Relaxed surfaces of Sc11Ni8Bi11 (C2)

Miller indices refer to the conventional cell with roughly a = 22.1 Å, b = 6.1 Å, c = 9.7 Å, beta = 105.3°. A slab's termination, or an adsorbate's site, needn't be the most stable one. Unless it was free, the lattice is the bulk crystal's, which may come from another functional.

A (010) slab (33 Bi, 24 Ni and 33 Sc atoms), relaxed in RPBE with the first 58 atoms held:
90
Lattice="9.9183 0 0 3.8705 21.8735 0 0 0 24.3489" pbc="T T F"
Ni 7.044 1.026 6.501
Ni 0.858 3.06 6.515
Ni 4.924 5.1 6.509
Ni 8.865 16.774 6.509
Ni 12.931 18.814 6.515
Ni 6.745 20.848 6.501
Bi 5.903 3.012 7.648
Bi 9.814 5.177 7.636
Bi 3.859 7.149 7.634
Bi 7.886 8.93 7.642
Bi 1.935 10.937 7.626
Bi 5.903 12.944 7.642
Bi 9.929 14.725 7.634
Bi 3.975 16.697 7.636
Bi 7.886 18.861 7.648
Bi 1.908 1.008 7.695
Bi 11.881 20.866 7.695
Sc 4.959 0 7.795
Sc 2.897 4.032 7.836
Sc 10.892 17.842 7.836
Sc 8.898 2.125 7.946
Sc 6.85 5.961 7.933
Sc 10.865 8.027 7.869
Sc 4.978 10.015 7.897
Sc 8.81 11.859 7.897
Sc 2.924 13.847 7.869
Sc 6.939 15.912 7.933
Sc 4.891 19.748 7.946
Ni 5.91 7.965 9.343
Ni 7.879 13.909 9.343
Ni 3.957 1.988 9.362
Ni 1.956 5.961 9.363
Ni 9.874 9.937 9.351
Ni 3.915 11.936 9.351
Ni 11.833 15.913 9.363
Ni 9.832 19.886 9.362
Bi 4.959 0 10.909
Sc 1.928 0.966 10.923
Bi 8.91 2.008 10.893
Sc 5.974 3.014 10.908
Bi 2.958 3.971 10.917
Sc 9.862 4.964 10.935
Bi 6.946 5.975 10.925
Sc 3.94 6.974 10.912
Bi 10.839 7.934 10.939
Sc 7.886 8.938 10.948
Bi 4.948 9.97 10.944
Sc 1.935 10.937 10.898
Bi 8.841 11.904 10.944
Sc 5.903 12.935 10.948
Bi 2.95 13.939 10.939
Sc 9.849 14.899 10.912
Bi 6.843 15.898 10.925
Sc 3.927 16.909 10.935
Bi 10.831 17.902 10.917
Sc 7.815 18.859 10.908
Bi 4.879 19.866 10.893
Sc 11.86 20.908 10.923
Ni 6.941 1.03 12.5
Ni 1.004 2.965 12.466
Ni 4.946 4.991 12.505
Ni 2.936 8.96 12.504
Ni 10.853 12.913 12.504
Ni 8.843 16.882 12.505
Ni 12.785 18.909 12.466
Ni 6.847 20.844 12.5
Sc 6.986 6.14 13.863
Sc 10.833 7.953 13.894
Sc 4.995 9.962 13.899
Sc 8.794 11.912 13.899
Sc 2.956 13.921 13.894
Sc 6.802 15.733 13.863
Sc 4.959 0 13.964
Sc 8.933 2.108 13.964
Sc 2.959 3.994 13.98
Sc 10.83 17.879 13.98
Sc 4.856 19.765 13.964
Bi 9.912 5.015 14.132
Bi 7.927 8.992 14.124
Bi 5.861 12.881 14.124
Bi 3.877 16.858 14.132
Bi 1.855 0.914 14.217
Bi 6.069 3.116 14.227
Bi 3.96 7.006 14.21
Bi 1.935 10.937 14.206
Bi 9.829 14.867 14.21
Bi 7.719 18.757 14.227
Bi 11.933 20.96 14.217
Ni 3.957 2.025 15.251
Ni 9.832 19.848 15.251

A (010) slab with C added as an adsorbate (33 Bi, 1 C, 24 Ni and 33 Sc atoms), relaxed in RPBE with the first 54 atoms held:
91
Lattice="9.9183 0 0 3.8705 21.8735 0 0 0 24.3489" pbc="T T F"
Ni 3.954 2.03 6.592
Ni 9.834 19.844 6.592
Bi 1.854 0.919 7.629
Bi 6.067 3.109 7.627
Bi 3.96 7.001 7.638
Bi 1.935 10.937 7.646
Bi 9.829 14.872 7.638
Bi 7.721 18.765 7.627
Bi 11.935 20.955 7.629
Bi 9.905 5.016 7.708
Bi 7.927 8.993 7.724
Bi 5.862 12.881 7.724
Bi 3.884 16.857 7.708
Sc 4.959 0 7.885
Sc 8.926 2.1 7.881
Sc 2.953 3.993 7.866
Sc 4.994 9.959 7.95
Sc 8.795 11.915 7.95
Sc 10.836 17.88 7.866
Sc 4.863 19.773 7.881
Sc 6.983 6.138 7.986
Sc 10.832 7.952 7.954
Sc 2.957 13.921 7.954
Sc 6.805 15.736 7.986
Ni 4.938 4.976 9.343
Ni 2.937 8.949 9.343
Ni 10.851 12.925 9.343
Ni 8.85 16.898 9.343
Ni 6.939 1 9.355
Ni 0.984 2.972 9.362
Ni 12.804 18.902 9.362
Ni 6.85 20.874 9.355
Bi 4.959 0 10.939
Sc 1.928 0.966 10.926
Sc 5.974 3.014 10.941
Bi 2.958 3.971 10.932
Sc 9.862 4.964 10.914
Bi 6.946 5.975 10.924
Sc 3.94 6.974 10.937
Bi 10.839 7.934 10.91
Sc 7.886 8.938 10.901
Bi 4.948 9.97 10.905
Bi 8.841 11.904 10.905
Sc 5.903 12.935 10.901
Bi 2.95 13.939 10.91
Sc 9.849 14.899 10.937
Bi 6.843 15.898 10.924
Sc 3.927 16.909 10.914
Bi 10.831 17.902 10.932
Sc 7.815 18.859 10.941
Sc 11.86 20.908 10.926
Bi 8.91 2.008 10.956
Sc 1.935 10.937 10.951
Bi 4.879 19.866 10.956
Ni 3.98 1.992 12.485
Ni 1.947 5.992 12.472
Ni 5.899 8.002 12.491
Ni 9.847 9.933 12.475
Ni 3.94 11.941 12.476
Ni 7.879 13.882 12.493
Ni 11.822 15.878 12.469
Ni 9.847 19.882 12.478
Sc 8.992 2.005 13.897
Sc 6.865 5.97 13.906
Sc 8.805 11.86 13.949
Sc 6.898 15.954 13.896
Sc 4.876 19.75 13.888
Sc 5.049 0.021 14.035
Sc 2.927 4.016 13.994
Sc 10.857 8.013 13.974
Sc 4.972 10.028 13.951
Sc 2.91 13.869 13.971
Sc 10.826 17.809 13.992
Bi 2.062 0.935 14.229
Bi 5.974 3.008 14.188
Bi 9.829 5.133 14.205
Bi 3.865 7.146 14.211
Bi 7.883 8.932 14.205
Bi 11.847 10.943 14.199
Bi 5.895 12.97 14.205
Bi 9.893 14.737 14.22
Bi 3.875 16.75 14.239
Bi 7.882 18.973 14.233
Bi 11.864 20.734 14.217
Ni 7.094 0.988 15.325
Ni 0.908 3.004 15.292
Ni 4.951 5.088 15.314
Ni 8.813 16.818 15.306
Ni 3.396 18.982 15.699
Ni 6.323 20.602 15.713
C 4.862 19.788 16.219

A (010) slab with C added as an adsorbate (33 Bi, 1 C, 24 Ni and 33 Sc atoms), relaxed in RPBE with the first 58 atoms held:
91
Lattice="9.9183 0 0 3.8705 21.8735 0 0 0 24.3489" pbc="T T F"
Ni 7.044 1.026 6.501
Ni 0.858 3.06 6.515
Ni 4.924 5.1 6.509
Ni 8.865 16.774 6.509
Ni 12.931 18.814 6.515
Ni 6.745 20.848 6.501
Bi 5.903 3.012 7.648
Bi 9.814 5.177 7.636
Bi 3.859 7.149 7.634
Bi 7.886 8.93 7.642
Bi 1.935 10.937 7.626
Bi 5.903 12.944 7.642
Bi 9.929 14.725 7.634
Bi 3.975 16.697 7.636
Bi 7.886 18.861 7.648
Bi 1.908 1.008 7.695
Bi 11.881 20.866 7.695
Sc 4.959 0 7.795
Sc 2.897 4.032 7.836
Sc 10.892 17.842 7.836
Sc 8.898 2.125 7.946
Sc 6.85 5.961 7.933
Sc 10.865 8.027 7.869
Sc 4.978 10.015 7.897
Sc 8.81 11.859 7.897
Sc 2.924 13.847 7.869
Sc 6.939 15.912 7.933
Sc 4.891 19.748 7.946
Ni 5.91 7.965 9.343
Ni 7.879 13.909 9.343
Ni 3.957 1.988 9.362
Ni 1.956 5.961 9.363
Ni 9.874 9.937 9.351
Ni 3.915 11.936 9.351
Ni 11.833 15.913 9.363
Ni 9.832 19.886 9.362
Bi 4.959 0 10.909
Sc 1.928 0.966 10.923
Bi 8.91 2.008 10.893
Sc 5.974 3.014 10.908
Bi 2.958 3.971 10.917
Sc 9.862 4.964 10.935
Bi 6.946 5.975 10.925
Sc 3.94 6.974 10.912
Bi 10.839 7.934 10.939
Sc 7.886 8.938 10.948
Bi 4.948 9.97 10.944
Sc 1.935 10.937 10.898
Bi 8.841 11.904 10.944
Sc 5.903 12.935 10.948
Bi 2.95 13.939 10.939
Sc 9.849 14.899 10.912
Bi 6.843 15.898 10.925
Sc 3.927 16.909 10.935
Bi 10.831 17.902 10.917
Sc 7.815 18.859 10.908
Bi 4.879 19.866 10.893
Sc 11.86 20.908 10.923
Ni 6.972 1.039 12.489
Ni 1.013 2.971 12.48
Ni 4.928 4.979 12.517
Ni 2.935 8.96 12.505
Ni 10.853 12.913 12.506
Ni 8.861 16.895 12.518
Ni 12.776 18.903 12.48
Ni 6.817 20.835 12.489
Sc 4.959 0.001 13.883
Sc 6.966 6.098 13.871
Sc 10.829 7.939 13.894
Sc 4.995 9.975 13.899
Sc 8.794 11.899 13.899
Sc 2.96 13.936 13.894
Sc 6.822 15.776 13.872
Sc 8.927 2.079 13.97
Sc 2.952 3.999 13.982
Sc 10.838 17.877 13.982
Sc 4.861 19.796 13.97
Bi 9.898 4.998 14.135
Bi 7.918 8.973 14.119
Bi 5.87 12.901 14.119
Bi 3.891 16.877 14.135
Bi 1.914 0.984 14.238
Bi 3.952 7.005 14.209
Bi 1.936 10.937 14.204
Bi 9.837 14.87 14.21
Bi 11.876 20.891 14.237
Bi 5.979 3.08 14.254
Bi 7.809 18.795 14.255
Ni 4.21 1.51 15.651
Ni 9.582 20.367 15.651
C 4.96 0.002 16.182

A (010) slab (33 Bi, 24 Ni and 33 Sc atoms), relaxed in RPBE with the first 54 atoms held:
90
Lattice="9.9183 0 0 3.8705 21.8735 0 0 0 24.3489" pbc="T T F"
Ni 3.954 2.03 6.592
Ni 9.834 19.844 6.592
Bi 1.854 0.919 7.629
Bi 6.067 3.109 7.627
Bi 3.96 7.001 7.638
Bi 1.935 10.937 7.646
Bi 9.829 14.872 7.638
Bi 7.721 18.765 7.627
Bi 11.935 20.955 7.629
Bi 9.905 5.016 7.708
Bi 7.927 8.993 7.724
Bi 5.862 12.881 7.724
Bi 3.884 16.857 7.708
Sc 4.959 0 7.885
Sc 8.926 2.1 7.881
Sc 2.953 3.993 7.866
Sc 4.994 9.959 7.95
Sc 8.795 11.915 7.95
Sc 10.836 17.88 7.866
Sc 4.863 19.773 7.881
Sc 6.983 6.138 7.986
Sc 10.832 7.952 7.954
Sc 2.957 13.921 7.954
Sc 6.805 15.736 7.986
Ni 4.938 4.976 9.343
Ni 2.937 8.949 9.343
Ni 10.851 12.925 9.343
Ni 8.85 16.898 9.343
Ni 6.939 1 9.355
Ni 0.984 2.972 9.362
Ni 12.804 18.902 9.362
Ni 6.85 20.874 9.355
Bi 4.959 0 10.939
Sc 1.928 0.966 10.926
Sc 5.974 3.014 10.941
Bi 2.958 3.971 10.932
Sc 9.862 4.964 10.914
Bi 6.946 5.975 10.924
Sc 3.94 6.974 10.937
Bi 10.839 7.934 10.91
Sc 7.886 8.938 10.901
Bi 4.948 9.97 10.905
Bi 8.841 11.904 10.905
Sc 5.903 12.935 10.901
Bi 2.95 13.939 10.91
Sc 9.849 14.899 10.937
Bi 6.843 15.898 10.924
Sc 3.927 16.909 10.914
Bi 10.831 17.902 10.932
Sc 7.815 18.859 10.941
Sc 11.86 20.908 10.926
Bi 8.91 2.008 10.956
Sc 1.935 10.937 10.951
Bi 4.879 19.866 10.956
Ni 3.941 1.988 12.486
Ni 1.943 5.996 12.469
Ni 5.897 8.001 12.489
Ni 9.847 9.935 12.473
Ni 3.942 11.938 12.472
Ni 7.893 13.874 12.489
Ni 11.848 15.879 12.469
Ni 9.851 19.886 12.487
Sc 8.894 2.139 13.9
Sc 6.837 5.971 13.909
Sc 6.955 15.908 13.909
Sc 4.901 19.732 13.902
Sc 4.963 0.003 14.047
Sc 2.887 4.044 14.006
Sc 10.856 8.035 13.975
Sc 4.976 10.023 13.951
Sc 8.813 11.851 13.951
Sc 2.933 13.839 13.976
Sc 10.905 17.831 14.004
Bi 1.902 1.016 14.158
Bi 5.896 3.017 14.197
Bi 9.805 5.186 14.204
Bi 3.853 7.16 14.209
Bi 7.879 8.931 14.205
Bi 1.935 10.937 14.201
Bi 5.911 12.945 14.203
Bi 9.937 14.714 14.207
Bi 3.984 16.685 14.212
Bi 7.9 18.859 14.201
Bi 11.887 20.866 14.161
Ni 7.034 1.027 15.344
Ni 0.86 3.076 15.331
Ni 4.917 5.108 15.329
Ni 8.882 16.768 15.331
Ni 12.939 18.807 15.327
Ni 6.737 20.844 15.333
